Relaxed surfaces of Zr3Cu3Sn3H2 (P-62m)

Miller indices refer to the conventional cell with roughly a = 7.1 Å, c = 3.9 Å. A slab's termination, or an adsorbate's site, needn't be the most stable one. Unless it was free, the lattice is the bulk crystal's, which may come from another functional.

A (30-32) slab with O added as an adsorbate (18 Cu, 12 H, 1 O, 18 Sn and 18 Zr atoms), relaxed in RPBE with the first 33 atoms held:
67
Lattice="7.2046 0 0 0 17.2198 0 0 0 22.6447" pbc="T T F"
Sn 2.731 1.942 6.076
H 6.734 9.009 6.18
H 6.417 3.04 6.377
Sn 1.834 13.157 6.355
Cu 3.569 4.512 6.451
Sn 2.657 7.101 6.492
Zr 1.645 16.246 6.65
Cu 0.197 1.706 6.661
H 3.509 10.274 6.659
Zr 0.827 4.421 6.792
Cu 0.098 7.568 6.792
H 3.631 15.924 6.833
Zr 1.415 10.008 6.856
Sn 6.256 11.922 7.408
Zr 4.983 9.059 7.602
Sn 5.573 5.891 7.743
Cu 3.757 0.224 7.847
Cu 3.597 11.67 7.787
Cu 7.145 14.446 7.915
Zr 5.12 2.819 8.111
Zr 4.308 14.472 8.127
Sn 6.312 17.035 8.076
Sn 2.701 4.656 9.105
Zr 1.537 1.712 9.164
Cu 3.63 7.217 9.25
Cu 0.014 10.118 9.199
H 3.706 1.662 9.444
Cu 0.025 4.355 9.362
Zr 0.904 7.179 9.478
Sn 2.657 9.836 9.631
H 3.618 13.082 9.572
Sn 1.994 15.884 9.556
Zr 1.464 12.771 9.68
Zr 5.086 11.701 10.43
Sn 6.267 14.636 10.504
H 0.037 11.383 10.559
Zr 4.507 0.064 10.665
H 0.102 5.57 10.657
Sn 5.604 8.587 10.651
Cu 3.635 2.904 10.79
Cu 0.033 0.006 10.903
Zr 5.14 5.555 10.937
Cu 3.627 14.336 10.936
Sn 6.306 2.577 11.034
Zr 1.486 4.427 12.016
Zr 0.733 10.012 12.031
Sn 2.715 7.422 12.069
Cu 3.619 9.971 12.195
Cu 0.021 12.811 12.332
Sn 1.985 1.33 12.367
Cu 0.1 7.14 12.395
Zr 1.422 15.382 12.539
Sn 2.681 12.506 12.718
Zr 5.028 14.464 13.281
Zr 4.442 2.722 13.379
Cu 3.788 5.409 13.381
H 7.188 8.582 13.406
Cu 3.724 16.914 13.368
H 7.133 14.175 13.459
Sn 6.291 0.089 13.683
Cu 0.003 2.626 13.68
H 2.802 4.108 13.761
Sn 5.457 11.393 13.756
Sn 6.346 5.149 13.905
Zr 5.143 8.227 14.017
H 3.151 15.458 13.951
O 4.854 8.163 15.753

A (30-32) slab with O added as an adsorbate (18 Cu, 12 H, 1 O, 18 Sn and 18 Zr atoms), relaxed in RPBE with the first 33 atoms held:
67
Lattice="7.2046 0 0 0 17.2198 0 0 0 22.6447" pbc="T T F"
Sn 2.731 1.942 6.076
H 6.734 9.009 6.18
H 6.417 3.04 6.377
Sn 1.834 13.157 6.355
Cu 3.569 4.512 6.451
Sn 2.657 7.101 6.492
Zr 1.645 16.246 6.65
Cu 0.197 1.706 6.661
H 3.509 10.274 6.659
Zr 0.827 4.421 6.792
Cu 0.098 7.568 6.792
H 3.631 15.924 6.833
Zr 1.415 10.008 6.856
Sn 6.256 11.922 7.408
Zr 4.983 9.059 7.602
Sn 5.573 5.891 7.743
Cu 3.757 0.224 7.847
Cu 3.597 11.67 7.787
Cu 7.145 14.446 7.915
Zr 5.12 2.819 8.111
Zr 4.308 14.472 8.127
Sn 6.312 17.035 8.076
Sn 2.701 4.656 9.105
Zr 1.537 1.712 9.164
Cu 3.63 7.217 9.25
Cu 0.014 10.118 9.199
H 3.706 1.662 9.444
Cu 0.025 4.355 9.362
Zr 0.904 7.179 9.478
Sn 2.657 9.836 9.631
H 3.618 13.082 9.572
Sn 1.994 15.884 9.556
Zr 1.464 12.771 9.68
Zr 5.082 11.686 10.447
Sn 6.263 14.627 10.507
Sn 5.622 8.576 10.636
H 0.036 11.391 10.577
Zr 4.512 0.068 10.671
H 0.1 5.554 10.66
Cu 3.664 2.909 10.778
Cu 0.032 0.015 10.903
Cu 3.62 14.337 10.939
Sn 6.324 2.586 11.039
Zr 5.122 5.554 11.009
Zr 1.594 4.415 12.034
Sn 2.698 7.4 11.964
Zr 0.742 10.018 12.02
Cu 3.573 10.001 12.175
Sn 2.021 1.338 12.358
Cu 0.1 7.139 12.442
Cu 7.199 12.801 12.357
Zr 1.397 15.397 12.537
Sn 2.655 12.531 12.729
Zr 5.021 14.467 13.282
Zr 4.427 2.835 13.366
H 7.181 8.595 13.414
Cu 3.712 16.903 13.372
H 7.12 14.185 13.474
Sn 6.264 0.098 13.664
Cu 0.031 2.575 13.655
Cu 3.802 5.639 13.724
H 2.857 4.218 13.802
Zr 5.055 8.224 13.765
Sn 5.404 11.374 13.782
Sn 6.42 5.075 13.856
H 3.129 15.458 13.958
O 4.167 7.256 15.05

A (30-32) slab (18 Cu, 12 H, 18 Sn and 18 Zr atoms), relaxed in RPBE with the first 33 atoms held:
66
Lattice="7.2046 0 0 0 17.2198 0 0 0 22.6447" pbc="T T F"
Sn 2.731 1.942 6.076
H 6.734 9.009 6.18
H 6.417 3.04 6.377
Sn 1.834 13.157 6.355
Cu 3.569 4.512 6.451
Sn 2.657 7.101 6.492
Zr 1.645 16.246 6.65
Cu 0.197 1.706 6.661
H 3.509 10.274 6.659
Zr 0.827 4.421 6.792
Cu 0.098 7.568 6.792
H 3.631 15.924 6.833
Zr 1.415 10.008 6.856
Sn 6.256 11.922 7.408
Zr 4.983 9.059 7.602
Sn 5.573 5.891 7.743
Cu 3.757 0.224 7.847
Cu 3.597 11.67 7.787
Cu 7.145 14.446 7.915
Zr 5.12 2.819 8.111
Zr 4.308 14.472 8.127
Sn 6.312 17.035 8.076
Sn 2.701 4.656 9.105
Zr 1.537 1.712 9.164
Cu 3.63 7.217 9.25
Cu 0.014 10.118 9.199
H 3.706 1.662 9.444
Cu 0.025 4.355 9.362
Zr 0.904 7.179 9.478
Sn 2.657 9.836 9.631
H 3.618 13.082 9.572
Sn 1.994 15.884 9.556
Zr 1.464 12.771 9.68
Zr 5.068 11.692 10.467
Sn 6.261 14.629 10.513
Sn 5.599 8.58 10.585
H 0.021 11.383 10.576
Zr 4.51 0.066 10.664
H 0.104 5.579 10.697
Cu 3.626 2.892 10.784
Cu 0.032 0.03 10.903
Cu 3.617 14.348 10.946
Sn 6.303 2.591 11.039
Zr 5.14 5.537 10.979
Zr 1.515 4.421 12.034
Zr 0.713 9.99 12.018
Sn 2.709 7.425 12.065
Cu 3.553 10.01 12.226
Cu 0.157 7.022 12.308
Sn 1.975 1.35 12.404
Cu 7.202 12.791 12.364
Zr 1.379 15.401 12.543
Sn 2.658 12.539 12.737
H 0.034 8.531 13.311
Zr 5.022 14.449 13.288
Cu 3.702 16.884 13.345
Zr 4.431 2.819 13.352
Cu 3.797 5.533 13.48
Zr 5.247 8.206 13.493
H 7.116 14.181 13.486
Sn 6.262 0.135 13.649
Cu 7.171 2.723 13.697
H 2.816 4.204 13.768
Sn 5.441 11.296 13.786
H 3.134 15.448 13.964
Sn 6.332 5.295 14.066
